Relaxed structures from a DFT study of an adlayer of CH3CH(CH2)CH3 on Al-terminated θ-CuAl2(001)

They can include metastable forms and reference structures, such as a clean host or a free molecule. Learned potentials proposed many of the starting structures, and made any amorphous part.

A slab (Al64C8Cu24H18), relaxed in rev-vdW-DF2 with the first 48 atoms held:
114
Lattice="12.0884 0 0 0 12.0884 0 0 0 27.5" pbc="T T F"
Al 3.979 0.957 6
Al 10.023 0.957 6
Al 0.957 2.065 6
Al 7.001 2.065 6
Al 5.088 3.979 6
Al 11.132 3.979 6
Al 2.065 5.088 6
Al 8.11 5.088 6
Al 3.979 7.001 6
Al 10.023 7.001 6
Al 0.957 8.11 6
Al 7.001 8.11 6
Al 5.088 10.023 6
Al 11.132 10.023 6
Al 2.065 11.132 6
Al 8.11 11.132 6
Cu 0 0 7.218
Cu 6.044 0 7.218
Cu 3.022 3.022 7.218
Cu 9.066 3.022 7.218
Cu 0 6.044 7.218
Cu 6.044 6.044 7.218
Cu 3.022 9.066 7.218
Cu 9.066 9.066 7.218
Al 2.065 0.957 8.435
Al 8.11 0.957 8.435
Al 5.088 2.065 8.435
Al 11.132 2.065 8.435
Al 0.957 3.979 8.435
Al 7.001 3.979 8.435
Al 3.979 5.088 8.435
Al 10.023 5.088 8.435
Al 2.065 7.001 8.435
Al 8.11 7.001 8.435
Al 5.088 8.11 8.435
Al 11.132 8.11 8.435
Al 0.957 10.023 8.435
Al 7.001 10.023 8.435
Al 3.979 11.132 8.435
Al 10.023 11.132 8.435
Cu 0 0 9.653
Cu 6.044 0 9.653
Cu 3.022 3.022 9.653
Cu 9.066 3.022 9.653
Cu 0 6.044 9.653
Cu 6.044 6.044 9.653
Cu 3.022 9.066 9.653
Cu 9.066 9.066 9.653
Al 10.009 0.936 10.802
Al 3.952 0.958 10.762
Al 6.968 2.08 10.805
Al 11.174 3.951 10.79
Al 2.069 5.115 10.77
Al 8.109 5.09 10.816
Al 3.954 7.003 10.761
Al 10.007 6.98 10.8
Al 6.968 8.124 10.806
Al 11.173 9.997 10.789
Al 8.11 11.135 10.816
Al 2.068 11.158 10.77
Al 1.001 2.04 10.898
Al 5.063 3.982 10.857
Al 0.998 8.085 10.896
Al 5.062 10.024 10.856
Cu 0.031 0.047 12.143
Cu 9.046 3.015 12.115
Cu 6.022 6.026 12.128
Cu 0.026 6.09 12.138
Cu 9.044 9.061 12.115
Cu 6.021 12.07 12.127
Cu 3.005 3.034 12.158
Cu 3.002 9.073 12.159
Al 3.749 5.337 12.994
Al 3.749 11.373 12.993
Al 8.14 0.895 13.081
Al 5.072 2.055 13.103
Al 11.144 2.148 13.055
Al 6.936 3.907 13.095
Al 0.919 4.015 13.08
Al 10.025 5.095 13.093
Al 8.141 6.94 13.081
Al 5.067 8.096 13.108
Al 11.139 8.191 13.052
Al 6.931 9.95 13.094
Al 0.916 10.055 13.079
Al 10.026 11.139 13.094
Al 1.881 1.2 13.616
Al 1.865 7.241 13.615
C 1.471 1.142 15.604
H 4.336 1.406 15.647
H 2.943 3.575 15.592
C 1.424 7.151 15.596
H 2.703 9.694 15.626
H 0.463 1.572 15.748
H 0.382 7.499 15.717
H 4.25 7.641 15.688
H 1.362 0.055 15.788
H 1.399 6.059 15.775
H 3.796 0.03 16.635
C 3.827 1.129 16.59
C 2.497 3.265 16.554
H 1.494 3.717 16.621
C 3.752 7.322 16.624
C 2.254 9.345 16.574
H 1.217 9.714 16.612
C 2.426 1.74 16.65
H 3.807 6.223 16.668
C 2.306 7.819 16.663
H 4.458 1.493 17.417
H 3.115 3.691 17.361
H 2.813 9.815 17.398
H 4.34 7.732 17.459
H 2.012 1.496 17.65
H 1.895 7.537 17.653

A slab (Al64C12Cu24H27), relaxed in rev-vdW-DF2 with the first 48 atoms held:
127
Lattice="12.0884 0 0 0 12.0884 0 0 0 27.5" pbc="T T F"
Al 3.979 0.957 6
Al 10.023 0.957 6
Al 0.957 2.065 6
Al 7.001 2.065 6
Al 5.088 3.979 6
Al 11.132 3.979 6
Al 2.065 5.088 6
Al 8.11 5.088 6
Al 3.979 7.001 6
Al 10.023 7.001 6
Al 0.957 8.11 6
Al 7.001 8.11 6
Al 5.088 10.023 6
Al 11.132 10.023 6
Al 2.065 11.132 6
Al 8.11 11.132 6
Cu 0 0 7.218
Cu 6.044 0 7.218
Cu 3.022 3.022 7.218
Cu 9.066 3.022 7.218
Cu 0 6.044 7.218
Cu 6.044 6.044 7.218
Cu 3.022 9.066 7.218
Cu 9.066 9.066 7.218
Al 2.065 0.957 8.435
Al 8.11 0.957 8.435
Al 5.088 2.065 8.435
Al 11.132 2.065 8.435
Al 0.957 3.979 8.435
Al 7.001 3.979 8.435
Al 3.979 5.088 8.435
Al 10.023 5.088 8.435
Al 2.065 7.001 8.435
Al 8.11 7.001 8.435
Al 5.088 8.11 8.435
Al 11.132 8.11 8.435
Al 0.957 10.023 8.435
Al 7.001 10.023 8.435
Al 3.979 11.132 8.435
Al 10.023 11.132 8.435
Cu 0 0 9.653
Cu 6.044 0 9.653
Cu 3.022 3.022 9.653
Cu 9.066 3.022 9.653
Cu 0 6.044 9.653
Cu 6.044 6.044 9.653
Cu 3.022 9.066 9.653
Cu 9.066 9.066 9.653
Al 10.014 0.95 10.803
Al 3.952 0.963 10.77
Al 6.975 2.091 10.8
Al 11.159 3.971 10.828
Al 2.065 5.112 10.757
Al 8.103 5.115 10.771
Al 3.954 7.002 10.757
Al 9.995 6.996 10.763
Al 5.095 9.996 10.829
Al 11.164 9.991 10.797
Al 8.116 11.14 10.804
Al 2.07 11.16 10.763
Al 0.999 2.044 10.895
Al 5.071 3.995 10.858
Al 0.991 8.075 10.902
Al 7.022 8.067 10.895
Cu 0.025 0.041 12.139
Cu 6.018 0.001 12.12
Cu 9.065 3.048 12.12
Cu 12.084 6.078 12.144
Cu 9.025 9.041 12.139
Cu 2.988 9.07 12.145
Cu 3.015 3.027 12.155
Cu 6.04 6.051 12.155
Al 3.738 5.329 12.984
Al 9.795 5.321 12.97
Al 3.745 11.36 12.97
Al 8.139 0.927 13.082
Al 5.109 2.096 13.094
Al 11.162 2.15 13.066
Al 0.937 4.021 13.083
Al 6.968 3.955 13.093
Al 5.045 8.128 13.083
Al 11.113 8.167 13.068
Al 0.899 10.041 13.068
Al 6.916 9.992 13.066
Al 10.009 11.146 13.089
Al 1.888 1.167 13.624
Al 1.859 7.206 13.631
Al 7.899 7.179 13.624
H 4.359 0.98 15.599
C 1.524 1.423 15.608
H 8.062 4.699 15.59
C 7.645 7.541 15.61
C 1.513 7.551 15.605
H 2.395 4.837 15.698
H 10.164 6.207 15.726
H 4.224 6.663 15.7
H 2.833 10.978 15.718
H 0.499 1.037 15.771
H 1.457 2.514 15.771
H 0.428 7.391 15.753
H 6.555 7.624 15.77
H 1.675 8.634 15.755
H 8.047 8.559 15.776
C 3.897 1.343 16.536
H 3.924 2.445 16.519
H 6.592 5.147 16.496
C 7.693 5.162 16.525
C 2.001 5.273 16.635
C 3.787 7.055 16.638
C 2.465 0.82 16.668
H 0.919 5.067 16.672
C 8.232 6.587 16.668
C 9.761 6.599 16.677
C 2.284 6.776 16.689
H 3.997 8.136 16.679
C 2.435 11.379 16.668
H 10.152 7.622 16.808
H 1.407 10.999 16.785
H 4.532 0.996 17.366
H 8.024 4.519 17.355
H 2.48 4.74 17.472
H 10.165 5.974 17.489
H 4.317 6.572 17.474
H 3.047 10.962 17.484
H 2.092 1.15 17.659
H 7.899 6.958 17.658
H 1.919 7.139 17.671

A slab (Al64C12Cu24H27), relaxed in rev-vdW-DF2 with the first 48 atoms held:
127
Lattice="12.0884 0 0 0 12.0884 0 0 0 27.5" pbc="T T F"
Al 3.979 0.957 6
Al 10.023 0.957 6
Al 0.957 2.065 6
Al 7.001 2.065 6
Al 5.088 3.979 6
Al 11.132 3.979 6
Al 2.065 5.088 6
Al 8.11 5.088 6
Al 3.979 7.001 6
Al 10.023 7.001 6
Al 0.957 8.11 6
Al 7.001 8.11 6
Al 5.088 10.023 6
Al 11.132 10.023 6
Al 2.065 11.132 6
Al 8.11 11.132 6
Cu 0 0 7.218
Cu 6.044 0 7.218
Cu 3.022 3.022 7.218
Cu 9.066 3.022 7.218
Cu 0 6.044 7.218
Cu 6.044 6.044 7.218
Cu 3.022 9.066 7.218
Cu 9.066 9.066 7.218
Al 2.065 0.957 8.435
Al 8.11 0.957 8.435
Al 5.088 2.065 8.435
Al 11.132 2.065 8.435
Al 0.957 3.979 8.435
Al 7.001 3.979 8.435
Al 3.979 5.088 8.435
Al 10.023 5.088 8.435
Al 2.065 7.001 8.435
Al 8.11 7.001 8.435
Al 5.088 8.11 8.435
Al 11.132 8.11 8.435
Al 0.957 10.023 8.435
Al 7.001 10.023 8.435
Al 3.979 11.132 8.435
Al 10.023 11.132 8.435
Cu 0 0 9.653
Cu 6.044 0 9.653
Cu 3.022 3.022 9.653
Cu 9.066 3.022 9.653
Cu 0 6.044 9.653
Cu 6.044 6.044 9.653
Cu 3.022 9.066 9.653
Cu 9.066 9.066 9.653
Al 10.012 0.946 10.8
Al 3.955 0.963 10.771
Al 6.979 2.087 10.808
Al 11.152 3.977 10.836
Al 2.064 5.113 10.759
Al 8.104 5.113 10.775
Al 3.951 7.001 10.756
Al 9.995 6.997 10.768
Al 5.093 9.995 10.828
Al 11.162 9.991 10.796
Al 8.114 11.135 10.81
Al 2.072 11.163 10.76
Al 0.997 2.051 10.891
Al 5.076 3.991 10.856
Al 0.987 8.079 10.892
Al 7.016 8.069 10.887
Cu 0.031 0.045 12.136
Cu 9.067 3.046 12.123
Cu 6.042 6.048 12.145
Cu 12.072 6.079 12.145
Cu 2.985 9.076 12.136
Cu 6.02 12.083 12.127
Cu 3.018 3.025 12.151
Cu 9.02 9.037 12.151
Al 3.754 5.315 12.984
Al 9.783 5.328 12.997
Al 3.742 11.361 12.973
Al 8.148 0.917 13.082
Al 5.112 2.097 13.095
Al 11.168 2.153 13.061
Al 0.943 4.026 13.083
Al 6.975 3.958 13.104
Al 5.018 8.104 13.094
Al 11.119 8.173 13.07
Al 0.902 10.05 13.071
Al 6.89 9.97 13.061
Al 10.024 11.145 13.086
Al 1.889 1.174 13.624
Al 1.841 7.207 13.583
Al 7.856 7.208 13.624
H 4.335 0.859 15.616
C 1.53 1.47 15.604
C 7.479 7.126 15.619
C 1.801 7.503 15.581
H 10.245 7.868 15.611
H 8.526 9.779 15.569
H 2.417 4.801 15.659
H 3.864 6.845 15.743
H 1.866 8.597 15.723
H 2.701 10.956 15.738
H 0.482 1.15 15.767
H 1.53 2.564 15.754
H 7.553 6.039 15.824
H 6.413 7.386 15.761
H 0.821 7.199 15.993
C 2.935 6.809 16.357
C 3.889 1.254 16.548
H 3.984 2.351 16.527
C 8.136 9.408 16.535
C 2.61 5.336 16.606
H 9.965 6.438 16.634
C 9.809 7.527 16.57
C 8.326 7.894 16.646
H 7.072 9.686 16.598
C 2.427 0.819 16.672
C 2.308 11.383 16.678
H 1.26 11.06 16.78
H 3.435 4.818 17.12
H 1.704 5.242 17.229
H 8.677 9.94 17.333
H 4.496 0.873 17.384
H 10.387 8.008 17.375
H 3.549 8.566 17.497
H 2.882 10.939 17.507
H 2.068 1.176 17.659
C 3.247 7.524 17.676
H 7.971 7.596 17.654
H 4.061 7.02 18.222
H 2.357 7.538 18.328

A slab (Al64C12Cu24H27), relaxed in rev-vdW-DF2 with the first 48 atoms held:
127
Lattice="12.0884 0 0 0 12.0884 0 0 0 27.5" pbc="T T F"
Al 3.979 0.957 6
Al 10.023 0.957 6
Al 0.957 2.065 6
Al 7.001 2.065 6
Al 5.088 3.979 6
Al 11.132 3.979 6
Al 2.065 5.088 6
Al 8.11 5.088 6
Al 3.979 7.001 6
Al 10.023 7.001 6
Al 0.957 8.11 6
Al 7.001 8.11 6
Al 5.088 10.023 6
Al 11.132 10.023 6
Al 2.065 11.132 6
Al 8.11 11.132 6
Cu 0 0 7.218
Cu 6.044 0 7.218
Cu 3.022 3.022 7.218
Cu 9.066 3.022 7.218
Cu 0 6.044 7.218
Cu 6.044 6.044 7.218
Cu 3.022 9.066 7.218
Cu 9.066 9.066 7.218
Al 2.065 0.957 8.435
Al 8.11 0.957 8.435
Al 5.088 2.065 8.435
Al 11.132 2.065 8.435
Al 0.957 3.979 8.435
Al 7.001 3.979 8.435
Al 3.979 5.088 8.435
Al 10.023 5.088 8.435
Al 2.065 7.001 8.435
Al 8.11 7.001 8.435
Al 5.088 8.11 8.435
Al 11.132 8.11 8.435
Al 0.957 10.023 8.435
Al 7.001 10.023 8.435
Al 3.979 11.132 8.435
Al 10.023 11.132 8.435
Cu 0 0 9.653
Cu 6.044 0 9.653
Cu 3.022 3.022 9.653
Cu 9.066 3.022 9.653
Cu 0 6.044 9.653
Cu 6.044 6.044 9.653
Cu 3.022 9.066 9.653
Cu 9.066 9.066 9.653
Al 3.952 0.965 10.771
Al 10.014 0.95 10.803
Al 6.975 2.093 10.8
Al 11.159 3.972 10.828
Al 2.065 5.113 10.756
Al 8.103 5.115 10.771
Al 3.954 7.003 10.757
Al 9.995 6.997 10.764
Al 5.095 9.998 10.829
Al 11.164 9.992 10.796
Al 8.116 11.141 10.803
Al 2.07 11.161 10.762
Al 0.999 2.045 10.894
Al 5.071 3.997 10.859
Al 0.992 8.076 10.902
Al 7.021 8.068 10.895
Cu 0.025 0.042 12.139
Cu 6.017 0.004 12.121
Cu 9.065 3.049 12.12
Cu 12.085 6.08 12.147
Cu 9.024 9.041 12.139
Cu 2.989 9.073 12.143
Cu 3.014 3.027 12.156
Cu 6.039 6.053 12.155
Al 3.736 5.33 12.984
Al 9.794 5.321 12.971
Al 3.742 11.364 12.972
Al 8.141 0.927 13.081
Al 5.112 2.102 13.092
Al 11.161 2.151 13.066
Al 0.937 4.021 13.081
Al 6.973 3.962 13.097
Al 5.044 8.129 13.084
Al 11.114 8.171 13.066
Al 0.901 10.044 13.069
Al 6.914 9.994 13.066
Al 10.01 11.144 13.09
Al 1.883 1.171 13.627
Al 1.861 7.212 13.632
Al 7.9 7.18 13.623
H 4.357 1.07 15.597
C 1.51 1.423 15.61
H 8.156 4.732 15.622
C 1.531 7.567 15.606
C 7.641 7.553 15.606
H 2.358 4.838 15.692
H 10.209 6.314 15.701
H 4.226 6.626 15.702
H 2.9 11.022 15.741
H 0.5 0.999 15.774
H 1.402 2.511 15.767
H 0.444 7.436 15.759
H 6.55 7.584 15.772
H 1.722 8.647 15.752
H 7.994 8.591 15.758
C 3.886 1.43 16.532
H 3.878 2.531 16.503
H 6.691 5.141 16.554
C 7.792 5.195 16.559
C 1.976 5.279 16.631
C 3.795 7.027 16.638
C 2.473 0.861 16.673
H 0.891 5.091 16.674
C 8.28 6.641 16.669
C 9.809 6.71 16.653
C 2.287 6.775 16.688
H 4.023 8.104 16.678
C 2.494 11.42 16.689
H 10.162 7.748 16.758
H 1.48 11.006 16.816
H 4.536 1.113 17.363
H 8.162 4.576 17.391
H 2.45 4.736 17.465
H 10.248 6.114 17.468
H 4.317 6.536 17.475
H 3.124 11.033 17.506
H 2.091 1.189 17.662
H 7.951 7.017 17.659
H 1.929 7.144 17.671

A slab (Al64C12Cu24H27), relaxed in rev-vdW-DF2 with the first 48 atoms held:
127
Lattice="12.0884 0 0 0 12.0884 0 0 0 27.5" pbc="T T F"
Al 3.979 0.957 6
Al 10.023 0.957 6
Al 0.957 2.065 6
Al 7.001 2.065 6
Al 5.088 3.979 6
Al 11.132 3.979 6
Al 2.065 5.088 6
Al 8.11 5.088 6
Al 3.979 7.001 6
Al 10.023 7.001 6
Al 0.957 8.11 6
Al 7.001 8.11 6
Al 5.088 10.023 6
Al 11.132 10.023 6
Al 2.065 11.132 6
Al 8.11 11.132 6
Cu 0 0 7.218
Cu 6.044 0 7.218
Cu 3.022 3.022 7.218
Cu 9.066 3.022 7.218
Cu 0 6.044 7.218
Cu 6.044 6.044 7.218
Cu 3.022 9.066 7.218
Cu 9.066 9.066 7.218
Al 2.065 0.957 8.435
Al 8.11 0.957 8.435
Al 5.088 2.065 8.435
Al 11.132 2.065 8.435
Al 0.957 3.979 8.435
Al 7.001 3.979 8.435
Al 3.979 5.088 8.435
Al 10.023 5.088 8.435
Al 2.065 7.001 8.435
Al 8.11 7.001 8.435
Al 5.088 8.11 8.435
Al 11.132 8.11 8.435
Al 0.957 10.023 8.435
Al 7.001 10.023 8.435
Al 3.979 11.132 8.435
Al 10.023 11.132 8.435
Cu 0 0 9.653
Cu 6.044 0 9.653
Cu 3.022 3.022 9.653
Cu 9.066 3.022 9.653
Cu 0 6.044 9.653
Cu 6.044 6.044 9.653
Cu 3.022 9.066 9.653
Cu 9.066 9.066 9.653
Al 3.934 0.916 10.79
Al 10.036 0.954 10.846
Al 0.949 2.092 10.76
Al 7.003 2.064 10.812
Al 5.106 3.961 10.79
Al 11.156 3.984 10.769
Al 8.128 5.104 10.806
Al 10.033 7.005 10.843
Al 0.948 8.139 10.752
Al 6.98 8.112 10.767
Al 5.089 9.996 10.768
Al 11.15 10.03 10.763
Al 8.122 11.132 10.832
Al 2.05 5.093 10.866
Al 3.992 7.036 10.882
Al 2.018 11.086 10.916
Cu 9.094 3.014 12.13
Cu 2.991 3.055 12.13
Cu 0.003 6.043 12.143
Cu 6.032 6.072 12.14
Cu 9.065 9.06 12.129
Cu 6.062 12.063 12.118
Cu 0.018 0.006 12.153
Cu 3.025 9.089 12.171
Al 11.379 2.308 12.978
Al 3.935 5.139 13.022
Al 11.346 8.338 12.975
Al 6.783 9.788 12.969
Al 8.165 0.902 13.106
Al 2.112 0.977 13.072
Al 5.098 2.069 13.085
Al 6.971 3.937 13.084
Al 10.008 5.112 13.096
Al 2.06 7.027 13.052
Al 8.138 6.955 13.084
Al 10.026 11.142 13.101
Al 3.976 11.183 13.076
Al 1.151 4.208 13.629
Al 4.897 7.921 13.623
Al 1.118 10.225 13.627
H 7.447 8.159 15.538
H 10.778 3.994 15.611
C 1.514 4.5 15.611
C 4.624 7.606 15.614
H 10.677 10.037 15.576
C 1.428 10.525 15.613
H 0.268 1.944 15.738
H 4.624 6.508 15.75
H 0.165 7.977 15.744
H 5.816 10.19 15.709
H 2.549 4.145 15.779
H 1.551 5.595 15.758
H 3.588 7.928 15.828
H 2.455 10.163 15.809
H 1.471 11.621 15.751
H 7.087 6.666 16.448
C 11.234 4.379 16.542
H 11.184 5.479 16.512
C 7.019 7.766 16.48
C 11.127 10.435 16.506
H 11.087 11.535 16.456
C 0.648 2.358 16.689
C 0.588 3.887 16.677
C 5.574 8.235 16.654
C 0.515 8.402 16.703
C 5.492 9.763 16.676
C 0.474 9.931 16.668
H 1.681 1.998 16.82
H 1.537 8.03 16.879
H 4.464 10.109 16.865
H 7.663 8.125 17.299
H 10.485 10.105 17.339
H 10.607 4.03 17.377
H 0.034 1.938 17.501
H 11.954 8.001 17.498
H 6.143 10.187 17.457
H 0.955 4.233 17.665
H 5.24 7.881 17.651
H 0.827 10.285 17.658

A slab (Al64C16Cu24H36), relaxed in rev-vdW-DF2 with the first 48 atoms held:
140
Lattice="12.0884 0 0 0 12.0884 0 0 0 27.5" pbc="T T F"
Al 3.979 0.957 6
Al 10.023 0.957 6
Al 0.957 2.065 6
Al 7.001 2.065 6
Al 5.088 3.979 6
Al 11.132 3.979 6
Al 2.065 5.088 6
Al 8.11 5.088 6
Al 3.979 7.001 6
Al 10.023 7.001 6
Al 0.957 8.11 6
Al 7.001 8.11 6
Al 5.088 10.023 6
Al 11.132 10.023 6
Al 2.065 11.132 6
Al 8.11 11.132 6
Cu 0 0 7.218
Cu 6.044 0 7.218
Cu 3.022 3.022 7.218
Cu 9.066 3.022 7.218
Cu 0 6.044 7.218
Cu 6.044 6.044 7.218
Cu 3.022 9.066 7.218
Cu 9.066 9.066 7.218
Al 2.065 0.957 8.435
Al 8.11 0.957 8.435
Al 5.088 2.065 8.435
Al 11.132 2.065 8.435
Al 0.957 3.979 8.435
Al 7.001 3.979 8.435
Al 3.979 5.088 8.435
Al 10.023 5.088 8.435
Al 2.065 7.001 8.435
Al 8.11 7.001 8.435
Al 5.088 8.11 8.435
Al 11.132 8.11 8.435
Al 0.957 10.023 8.435
Al 7.001 10.023 8.435
Al 3.979 11.132 8.435
Al 10.023 11.132 8.435
Cu 0 0 9.653
Cu 6.044 0 9.653
Cu 3.022 3.022 9.653
Cu 9.066 3.022 9.653
Cu 0 6.044 9.653
Cu 6.044 6.044 9.653
Cu 3.022 9.066 9.653
Cu 9.066 9.066 9.653
Al 3.955 0.961 10.762
Al 9.996 0.959 10.76
Al 5.1 3.967 10.836
Al 11.145 3.967 10.836
Al 2.062 5.112 10.761
Al 8.108 5.115 10.759
Al 3.952 7.003 10.76
Al 9.999 7.005 10.762
Al 5.1 10.011 10.836
Al 11.144 10.011 10.836
Al 2.064 11.159 10.759
Al 8.106 11.157 10.761
Al 0.986 2.035 10.894
Al 7.032 2.037 10.894
Al 0.988 8.081 10.894
Al 7.03 8.079 10.894
Cu 6.042 0.028 12.15
Cu 12.081 0.025 12.142
Cu 2.996 3.025 12.149
Cu 9.043 3.03 12.141
Cu 6.037 6.069 12.142
Cu 12.086 6.072 12.149
Cu 2.999 9.075 12.141
Cu 9.04 9.069 12.149
Al 3.739 5.324 12.974
Al 9.786 5.328 12.974
Al 3.742 11.372 12.974
Al 9.783 11.368 12.974
Al 5.082 2.126 13.071
Al 11.116 2.113 13.077
Al 0.9 3.987 13.071
Al 6.956 3.998 13.078
Al 5.071 8.157 13.077
Al 11.127 8.17 13.071
Al 0.912 10.042 13.078
Al 6.944 10.031 13.071
Al 1.856 1.156 13.633
Al 7.914 1.17 13.633
Al 1.87 7.214 13.633
Al 7.899 7.2 13.633
H 4.275 0.76 15.643
C 1.511 1.458 15.612
C 7.621 1.523 15.612
H 2.276 4.803 15.65
H 10.319 6.806 15.643
C 7.555 7.502 15.612
C 1.576 7.567 15.612
H 8.32 10.847 15.649
H 10.259 0.445 15.691
H 8.636 4.864 15.7
H 4.214 6.49 15.692
H 2.591 10.908 15.699
H 0.449 1.2 15.771
H 6.53 1.462 15.775
H 1.575 2.55 15.769
H 7.882 2.586 15.765
H 6.492 7.242 15.771
H 0.485 7.506 15.774
H 1.836 8.63 15.765
H 7.617 8.593 15.769
C 9.852 0.848 16.637
C 3.839 1.132 16.589
H 3.977 2.226 16.616
H 0.809 5.106 16.62
C 1.903 5.242 16.594
C 8.233 5.275 16.643
C 3.807 6.892 16.638
C 9.883 7.178 16.589
H 10.02 8.272 16.615
H 6.854 11.15 16.622
C 2.187 11.319 16.642
C 7.948 11.286 16.594
C 2.362 0.749 16.682
C 8.333 0.675 16.682
H 10.139 1.911 16.698
H 7.17 4.989 16.704
C 2.288 6.719 16.682
C 8.406 6.794 16.682
H 4.093 7.955 16.7
H 1.124 11.034 16.703
H 4.425 0.693 17.413
H 2.341 4.658 17.42
H 10.47 6.74 17.413
H 8.387 10.702 17.42
H 10.348 0.312 17.462
H 8.767 4.783 17.472
H 4.301 6.356 17.463
H 2.721 10.826 17.471
H 7.992 1.044 17.67
H 1.996 1.095 17.67
H 1.945 7.088 17.67
H 8.04 7.139 17.67

A slab (Al64C16Cu24H36), relaxed in rev-vdW-DF2 with the first 48 atoms held:
140
Lattice="12.0884 0 0 0 12.0884 0 0 0 27.5" pbc="T T F"
Al 3.979 0.957 6
Al 10.023 0.957 6
Al 0.957 2.065 6
Al 7.001 2.065 6
Al 5.088 3.979 6
Al 11.132 3.979 6
Al 2.065 5.088 6
Al 8.11 5.088 6
Al 3.979 7.001 6
Al 10.023 7.001 6
Al 0.957 8.11 6
Al 7.001 8.11 6
Al 5.088 10.023 6
Al 11.132 10.023 6
Al 2.065 11.132 6
Al 8.11 11.132 6
Cu 0 0 7.218
Cu 6.044 0 7.218
Cu 3.022 3.022 7.218
Cu 9.066 3.022 7.218
Cu 0 6.044 7.218
Cu 6.044 6.044 7.218
Cu 3.022 9.066 7.218
Cu 9.066 9.066 7.218
Al 2.065 0.957 8.435
Al 8.11 0.957 8.435
Al 5.088 2.065 8.435
Al 11.132 2.065 8.435
Al 0.957 3.979 8.435
Al 7.001 3.979 8.435
Al 3.979 5.088 8.435
Al 10.023 5.088 8.435
Al 2.065 7.001 8.435
Al 8.11 7.001 8.435
Al 5.088 8.11 8.435
Al 11.132 8.11 8.435
Al 0.957 10.023 8.435
Al 7.001 10.023 8.435
Al 3.979 11.132 8.435
Al 10.023 11.132 8.435
Cu 0 0 9.653
Cu 6.044 0 9.653
Cu 3.022 3.022 9.653
Cu 9.066 3.022 9.653
Cu 0 6.044 9.653
Cu 6.044 6.044 9.653
Cu 3.022 9.066 9.653
Cu 9.066 9.066 9.653
Al 10.009 0.924 10.756
Al 3.958 0.959 10.762
Al 7 2.066 10.837
Al 5.08 3.98 10.847
Al 2.072 5.117 10.763
Al 8.124 5.08 10.772
Al 3.963 7.006 10.769
Al 10.014 6.97 10.752
Al 7.005 8.113 10.842
Al 8.124 11.121 10.771
Al 2.073 11.155 10.765
Al 0.963 2.057 10.872
Al 11.113 4.003 10.883
Al 0.975 8.094 10.88
Al 5.085 10.025 10.85
Al 11.127 10.037 10.874
Cu 0.007 0.002 12.149
Cu 3.012 3.026 12.14
Cu 9.065 3.026 12.143
Cu 6.048 6.043 12.135
Cu 9.079 9.069 12.136
Cu 6.046 12.082 12.125
Cu 0.005 6.047 12.163
Cu 3.022 9.068 12.15
Al 8.324 0.721 12.989
Al 11.147 2.08 13.031
Al 3.757 5.335 12.996
Al 8.34 6.769 12.978
Al 11.153 8.121 13.04
Al 3.763 11.383 12.999
Al 5.095 2.072 13.097
Al 6.958 3.923 13.091
Al 0.939 3.974 13.057
Al 5.131 8.155 13.093
Al 0.948 10.023 13.065
Al 7.008 10.007 13.127
Al 1.866 1.189 13.603
Al 10.205 4.88 13.633
Al 1.874 7.243 13.63
Al 10.242 10.924 13.591
H 3.963 2.756 15.471
H 7.668 5.104 15.549
H 2.987 9.661 15.524
H 9.679 1.221 15.644
C 1.522 1.387 15.587
H 1.605 3.551 15.645
C 10.498 4.553 15.617
C 1.511 7.222 15.628
H 4.372 7.481 15.625
C 10.369 10.625 15.588
H 0.438 1.214 15.724
H 10.53 3.454 15.733
H 10.319 9.53 15.73
H 11.525 4.903 15.833
H 1.423 6.138 15.845
H 9.29 7.117 15.79
H 0.5 7.642 15.781
H 8.305 11.216 15.893
H 11.367 10.935 15.952
H 2.028 0.536 16.085
C 1.93 2.695 16.282
C 3.447 2.796 16.446
H 8.03 3.571 16.391
C 9.275 11.306 16.429
C 8.094 4.668 16.472
C 2.542 9.381 16.495
H 1.537 9.833 16.548
C 9.566 0.706 16.615
C 3.876 7.245 16.586
C 2.476 7.859 16.641
C 9.538 5.135 16.671
H 3.843 6.148 16.674
C 9.613 6.661 16.744
H 3.743 3.736 16.936
H 10.641 7.003 16.948
H 3.825 1.959 17.057
H 10.506 0.845 17.177
H 8.76 1.213 17.17
H 7.447 4.989 17.305
H 3.16 9.835 17.286
H 4.521 7.638 17.387
H 0.14 2.844 17.527
H 8.959 7.055 17.538
C 1.235 2.86 17.639
H 9.868 4.748 17.657
H 2.073 7.648 17.653
H 8.838 9.562 17.669
C 9.106 10.622 17.791
H 1.515 3.811 18.12
H 1.52 2.039 18.317
H 10.047 10.668 18.363
H 8.319 11.108 18.39
